Relaxed point defects in Ga4Sb3As (P-43m)

Each is one defect in a periodic cell, named by the atoms that it adds and removes. Nearby atoms may have rearranged, and its site needn't be the most stable one. Unless it was free, the lattice is the bulk crystal's, which may come from another functional.

One interstitial Ca atom (As12CaGa48Sb36, charge +2), relaxed in r2SCAN+rVV10:
97
Lattice="5.9928 11.9857 5.9928 5.9928 5.9928 -11.9857 -5.9928 11.9857 -5.9928" pbc="T T T"
Sb -0.003 14.977 -14.976
Ga 1.414 16.516 -13.397
As 0.002 11.99 -11.986
Sb 3.001 14.976 -11.98
As -0.008 17.977 -11.979
Sb 3.01 20.979 -11.902
Ga 4.515 10.586 -10.576
Ga 1.435 13.436 -10.552
Ga -1.451 16.535 -10.544
Ga 4.538 16.518 -10.525
Ga 1.417 19.4 -10.52
Ga 4.588 22.572 -10.509
Sb 0 8.994 -8.99
Sb 5.911 8.998 -8.99
Sb 2.983 11.994 -8.987
Sb 0.005 14.984 -8.998
Sb 5.999 14.979 -8.977
Sb 3.014 17.985 -8.988
Sb 6.002 20.976 -8.975
Sb 2.998 23.975 -8.976
Ga -1.417 13.409 -7.472
Ga 4.521 13.454 -7.454
Ga 1.469 16.523 -7.469
Ga 4.515 7.416 -7.412
Ga 1.443 10.541 -7.447
Ga 7.432 16.549 -7.431
Ga 4.556 19.433 -7.432
Ga 1.446 22.535 -7.43
Ga 7.437 22.547 -7.433
Ga 4.547 25.424 -7.428
Ga 7.329 10.661 -7.325
Sb -2.998 14.991 -6.077
As 0.077 18.047 -6.067
Sb 2.998 3.001 -5.994
As 0 5.997 -5.993
Sb -2.988 8.986 -5.999
Sb 2.989 8.992 -5.988
As 0.008 11.983 -6.003
Sb 3.001 14.994 -5.989
Sb 8.98 14.98 -5.991
As 5.994 17.982 -5.99
Sb 3.014 20.987 -5.997
Sb 8.982 20.975 -5.994
As 5.924 12.054 -5.92
Ga -4.668 13.326 -4.667
Ga -1.329 16.656 -4.665
Ga 1.435 7.443 -4.561
Ga -1.409 10.523 -4.58
Ga 1.47 13.408 -4.583
Ga 7.426 19.435 -4.552
Ga 4.56 22.541 -4.554
Ga 4.522 10.532 -4.528
Ga 7.447 13.459 -4.516
Ga 4.56 16.544 -4.549
Ga 10.514 16.521 -4.526
Ga 1.48 19.453 -4.543
Sb -2.996 5.994 -2.995
Sb 2.997 6.001 -3.011
Sb 0.008 8.983 -2.993
Sb 5.999 9 -2.995
Sb -2.995 11.906 -2.996
Sb 3 11.993 -2.983
Ca -2.994 14.986 -3.002
Sb 0.088 14.987 -2.99
Sb 5.991 14.994 -2.982
Sb 3.011 17.983 -2.999
Sb 8.973 17.982 -2.996
Sb 0.003 20.973 -3.009
Sb 2.997 23.976 -3.012
Ga 1.409 4.593 -1.481
Ga -1.458 7.452 -1.46
Ga 4.535 7.461 -1.477
Ga 1.467 10.524 -1.463
Ga 1.467 22.514 -1.474
Ga 4.558 13.44 -1.442
Ga 7.433 16.546 -1.435
Ga 1.478 16.579 -1.41
Ga 4.559 19.431 -1.45
Ga -1.411 19.457 -1.415
Ga -1.324 13.32 -1.333
As -0.012 6.006 -0.013
Sb 3.013 8.988 0.002
As 5.998 11.988 -0.002
Sb 3.014 14.985 0.005
As 0.016 17.996 0.014
As 0.079 11.92 0.072
Ga 1.409 7.472 1.403
Ga 4.556 10.557 1.437
Ga 7.437 13.441 1.429
Ga 4.553 16.555 1.443
Ga 1.473 13.46 1.467
Ga 1.459 19.445 1.453
Sb 2.996 6.076 2.992
Sb 2.997 11.972 2.996
Sb 5.993 14.981 2.986
Ga 4.523 13.456 4.52
As 5.922 11.916 5.921
